Relaxed structures: Pbcn W2C(010) on P42/mnm MgSb2O6(101)

2 cells of W2C(010) on 1 of MgSb2O6(101), with [100] along [010]; the film is strained by −0.3% and −1.2% in the plane and +0.9% along its normal. The learned potential PET-MAD placed the film on the substrate, for up to three pairs of terminations. DFT then relaxed up to 6 Å on each side of the interface, with the rest of the substrate held and the rest of the film rigid, and the same atoms of each slab alone.

The interface (16 C, 10 Mg, 60 O, 20 Sb and 32 W atoms), relaxed in r2SCAN+rVV10:
138
Lattice="4.6503 0 0 0 10.3565 0 0 0 48" pbc="T T F"
O 4.095 0.192 6.988
O 1.18 3.692 7.161
Mg 0.129 2.051 7.406
O 3.796 7.852 8.362
O 3.298 2.669 8.572
Sb 2.152 4.391 8.616
O 1.409 6.168 8.64
Sb 4.558 9.648 8.564
O 1.102 0.926 8.733
O 3.735 5.082 9.626
Sb 0.005 6.855 9.845
O 0.95 8.641 9.949
O 3.324 10.294 9.914
Sb 2.369 1.656 10.018
O 1.41 3.399 10.13
O 3.261 7.42 11.198
O 3.73 2.294 11.274
Mg 4.631 4.126 11.343
Mg 2.32 9.244 11.34
O 0.916 5.941 11.397
O 1.411 0.73 11.479
O 3.204 4.743 12.614
O 3.759 9.914 12.633
Sb 0 1.343 12.723
Sb 2.325 6.522 12.723
O 0.921 3.089 12.876
O 1.404 8.267 12.876
O 3.246 2.005 13.962
O 3.729 7.184 13.962
Sb 2.325 3.751 14.115
Sb 0 8.929 14.115
O 0.888 0.357 14.212
O 1.437 5.535 14.212
O 3.729 4.35 15.385
O 3.246 9.528 15.385
Mg 2.325 1.002 15.496
Mg 0 6.18 15.496
O 1.404 2.832 15.607
O 0.921 8.011 15.607
O 3.762 1.647 16.78
O 3.213 6.825 16.78
Sb 0 3.431 16.878
Sb 2.325 8.61 16.878
O 1.404 -0.001 17.031
O 0.921 5.177 17.031
O 3.246 4.093 18.117
O 3.729 9.271 18.117
Sb 0 0.661 18.27
Sb 2.325 5.839 18.27
O 0.888 2.445 18.368
O 1.437 7.623 18.368
O 3.246 1.26 19.541
O 3.729 6.438 19.541
Mg 2.325 3.09 19.651
Mg 0 8.268 19.651
O 1.404 4.92 19.762
O 0.921 10.098 19.762
O 3.762 3.735 20.935
O 3.213 8.914 20.935
Sb 2.325 0.341 21.033
Sb 0 5.519 21.033
O 1.404 2.087 21.186
O 0.921 7.265 21.186
O 3.707 1.021 22.302
O 3.264 6.192 22.303
Sb 0.019 2.759 22.404
Sb 2.315 7.926 22.432
O 0.903 4.538 22.521
O 1.428 9.714 22.528
O 3.252 3.408 23.62
O 3.68 8.509 23.756
Mg 4.612 10.33 23.823
Mg 2.335 5.233 23.873
O 1.365 7.01 23.917
O 0.886 1.829 23.958
O 3.053 0.613 25.133
Sb 2.404 2.488 25.079
Sb 4.633 7.562 25.235
O 1.365 4.14 25.331
O 3.674 5.827 25.341
O 0.863 9.356 25.382
O 3.646 2.931 26.435
O 3.306 8.346 26.55
O 0.898 6.796 26.738
Sb 2.219 9.977 26.674
Sb 0.091 4.626 26.806
Mg 2.552 6.918 27.709
O 1.148 2.596 28.422
O 2.439 5.072 28.395
O 1.978 8.394 28.974
C 4.092 0.804 30.113
W 0.687 2.402 30.105
W 2.929 4.62 30.097
C 4.25 6.125 30.127
W 2.919 9.576 30.337
W 0.79 7.674 30.382
C 4.133 3.459 31.534
W 2.896 1.79 31.612
W 0.735 5.129 31.647
C 4.136 8.632 31.649
W 0.717 0.011 31.663
W 2.985 6.852 31.755
C 1.837 0.874 33.212
W 0.609 2.609 33.205
W 3.036 4.284 33.201
C 1.808 6.017 33.243
W 0.618 7.774 33.24
W 3.042 9.487 33.243
W 0.641 0.016 34.724
W 3.026 1.729 34.711
C 1.827 3.447 34.703
W 0.628 5.165 34.723
W 3.012 6.894 34.734
C 1.826 8.637 34.715
C 4.151 0.86 36.279
W 0.702 2.583 36.274
W 2.951 4.312 36.271
C 4.151 6.038 36.279
W 0.702 7.761 36.274
W 2.951 9.49 36.271
W 0.701 0.009 37.763
W 2.949 1.708 37.762
C 4.152 3.447 37.765
W 0.701 5.187 37.763
W 2.949 6.886 37.762
C 4.152 8.625 37.765
C 1.824 0.856 39.36
W 0.576 2.558 39.364
W 3.071 4.333 39.36
C 1.824 6.035 39.36
W 0.576 7.737 39.364
W 3.071 9.511 39.36
W 3.062 1.878 40.608
W 0.58 5.016 40.605
W 3.062 7.056 40.608
W 0.58 10.195 40.605
C 1.827 3.451 40.956
C 1.827 8.629 40.956

The strained slab of Pbcn W2C(010) alone (16 C and 32 W atoms), relaxed in r2SCAN+rVV10:
48
Lattice="4.6503 0 0 0 10.3565 0 0 0 24" pbc="T T F"
C 4.215 0.842 6.553
C 4.215 6.021 6.553
W 0.81 2.414 6.894
W 2.97 4.449 6.894
W 0.81 7.592 6.895
W 2.97 9.627 6.894
W 2.975 1.721 8.123
C 4.215 3.432 8.117
W 0.806 5.141 8.123
W 2.975 6.9 8.123
C 4.215 8.61 8.117
W 0.806 10.32 8.123
C 1.89 0.843 9.705
W 0.667 2.59 9.739
W 3.113 4.273 9.739
C 1.89 6.021 9.706
W 0.668 7.768 9.739
W 3.113 9.452 9.739
W 3.082 1.694 11.232
C 1.89 3.432 11.211
W 0.698 5.17 11.233
W 3.082 6.872 11.232
C 1.89 8.61 11.211
W 0.698 10.348 11.233
C 4.215 0.843 12.784
W 0.767 2.567 12.778
W 3.016 4.296 12.776
C 4.215 6.022 12.784
W 0.767 7.745 12.778
W 3.016 9.474 12.776
W 3.014 1.692 14.267
C 4.217 3.431 14.27
W 0.765 5.171 14.267
W 3.014 6.87 14.267
C 4.217 8.609 14.27
W 0.765 10.349 14.267
C 1.889 0.84 15.864
W 0.641 2.542 15.868
W 3.136 4.317 15.864
C 1.889 6.018 15.864
W 0.641 7.721 15.868
W 3.136 9.495 15.864
W 3.127 1.861 17.113
W 0.644 5 17.11
W 3.127 7.04 17.113
W 0.644 10.178 17.11
C 1.892 3.435 17.46
C 1.892 8.613 17.46

The interface (16 C, 10 Mg, 60 O, 20 Sb and 32 W atoms), relaxed in r2SCAN+rVV10:
138
Lattice="4.6503 0 0 0 10.3565 0 0 0 48" pbc="T T F"
O 4.095 0.192 7.176
O 1.18 3.692 7.35
Mg 0.129 2.051 7.595
O 3.796 7.852 8.55
O 3.298 2.669 8.761
Sb 2.152 4.391 8.805
O 1.409 6.168 8.828
Sb 4.558 9.648 8.753
O 1.102 0.926 8.921
O 3.735 5.082 9.815
Sb 0.005 6.855 10.034
O 0.95 8.641 10.138
O 3.324 10.294 10.103
Sb 2.369 1.656 10.207
O 1.41 3.399 10.319
O 3.261 7.42 11.386
O 3.73 2.294 11.462
Mg 4.631 4.126 11.532
Mg 2.32 9.244 11.529
O 0.916 5.941 11.585
O 1.411 0.73 11.667
O 3.204 4.743 12.803
O 3.759 9.914 12.822
Sb 0 1.343 12.911
Sb 2.325 6.522 12.911
O 0.921 3.089 13.065
O 1.404 8.267 13.065
O 3.246 2.005 14.15
O 3.729 7.184 14.15
Sb 2.325 3.751 14.303
Sb 0 8.929 14.303
O 0.888 0.357 14.401
O 1.437 5.535 14.401
O 3.729 4.35 15.574
O 3.246 9.528 15.574
Mg 2.325 1.002 15.685
Mg 0 6.18 15.685
O 1.404 2.832 15.796
O 0.921 8.011 15.796
O 3.762 1.647 16.969
O 3.213 6.825 16.969
Sb 0 3.431 17.066
Sb 2.325 8.61 17.066
O 1.404 -0.001 17.22
O 0.921 5.177 17.22
O 3.246 4.093 18.305
O 3.729 9.271 18.305
Sb 0 0.661 18.459
Sb 2.325 5.839 18.459
O 0.888 2.445 18.556
O 1.437 7.623 18.556
O 3.246 1.26 19.729
O 3.729 6.438 19.729
Mg 2.325 3.09 19.84
Mg 0 8.268 19.84
O 1.404 4.92 19.951
O 0.921 10.098 19.951
O 3.762 3.735 21.124
O 3.213 8.914 21.124
Sb 2.325 0.341 21.221
Sb 0 5.519 21.221
O 1.404 2.087 21.375
O 0.921 7.265 21.375
O 3.239 6.182 22.449
O 3.71 0.996 22.474
Sb 4.638 2.733 22.577
Sb 2.335 7.935 22.634
O 0.888 4.512 22.715
O 1.442 9.716 22.723
O 3.327 3.324 23.937
O 3.736 8.55 23.924
O 0.933 1.787 24.022
Mg 2.322 5.192 24
O 1.393 7.044 24.118
Mg 0.011 10.336 24.055
O 3.724 5.884 25.223
Sb 2.234 2.377 25.303
O 3.306 0.723 25.402
Sb 0.003 7.62 25.437
O 1.639 4.172 25.622
O 0.954 9.376 25.72
Sb 4.434 4.695 26.684
O 3.284 8.223 26.698
O 1.383 1.615 26.838
O 0.813 6.449 26.843
Sb 2.372 10.14 26.978
Mg 2.289 7.017 27.932
O 3.276 5.417 28.299
O 1.231 8.585 28.623
O 3.675 3.01 28.758
W 2.543 4.422 29.874
C 1.293 6.009 29.941
C 1.369 0.955 29.951
W 2.324 9.563 30.035
W 0.246 2.587 30.057
W 0.301 7.73 30.12
W 0.199 0.042 31.55
C 3.631 3.476 31.477
C 3.634 8.681 31.457
W 2.488 1.76 31.604
W 0.207 5.174 31.564
W 2.465 6.933 31.556
W 0.219 2.619 33.028
W 2.47 4.34 33.014
C 3.663 6.064 33.043
W 0.193 7.796 33.02
W 2.469 9.534 33.003
C 3.667 0.895 33.066
W 0.156 0.013 34.581
W 2.532 1.77 34.585
C 1.341 3.485 34.595
W 0.149 5.199 34.576
W 2.522 6.955 34.579
C 1.339 8.662 34.589
C 1.337 0.895 36.075
W 0.14 2.615 36.098
W 2.534 4.351 36.099
C 1.337 6.073 36.075
W 0.14 7.793 36.098
W 2.534 9.529 36.099
W 0.203 0.029 37.623
W 2.472 1.763 37.621
C 3.662 3.486 37.636
W 0.203 5.207 37.623
W 2.472 6.941 37.621
C 3.662 8.664 37.636
W 0.196 2.605 39.149
W 0.196 7.783 39.149
C 3.661 0.895 39.158
W 2.479 4.359 39.152
C 3.661 6.073 39.158
W 2.479 9.537 39.152
W 0.35 0.003 40.523
W 2.32 1.782 40.522
W 0.35 5.182 40.523
W 2.32 6.96 40.522
C 1.336 3.483 40.804
C 1.336 8.661 40.804

The strained slab of Pbcn W2C(010) alone (16 C and 32 W atoms), relaxed in r2SCAN+rVV10:
48
Lattice="4.6503 0 0 0 10.3565 0 0 0 24" pbc="T T F"
C 1.34 0.885 6.497
C 1.34 6.063 6.497
W 0.393 2.612 6.773
W 2.288 4.338 6.773
W 0.393 7.79 6.773
W 2.288 9.516 6.773
C 3.665 3.475 8.123
C 3.665 8.653 8.123
W 2.447 1.783 8.223
W 0.234 5.165 8.225
W 2.447 6.962 8.223
W 0.234 10.344 8.225
C 3.665 0.885 9.692
W 0.208 2.596 9.686
W 2.472 4.353 9.686
C 3.665 6.064 9.692
W 0.208 7.775 9.686
W 2.472 9.531 9.686
W 0.151 0.014 11.242
W 2.53 1.758 11.242
W 0.151 5.192 11.242
W 2.53 6.936 11.242
C 1.34 3.475 11.257
C 1.34 8.653 11.257
C 1.341 0.886 12.739
C 1.341 6.064 12.739
W 0.143 2.607 12.763
W 2.537 4.342 12.764
W 0.143 7.785 12.763
W 2.537 9.521 12.764
W 0.206 0.02 14.287
W 2.475 1.754 14.286
C 3.665 3.477 14.3
W 0.206 5.199 14.287
W 2.475 6.932 14.286
C 3.665 8.655 14.3
C 3.664 0.886 15.823
W 0.199 2.596 15.813
W 2.482 4.35 15.817
C 3.664 6.064 15.823
W 0.199 7.774 15.813
W 2.482 9.528 15.817
W 2.323 1.773 17.186
W 0.353 5.173 17.188
W 2.323 6.951 17.186
W 0.353 10.351 17.188
C 1.34 3.474 17.469
C 1.34 8.653 17.469
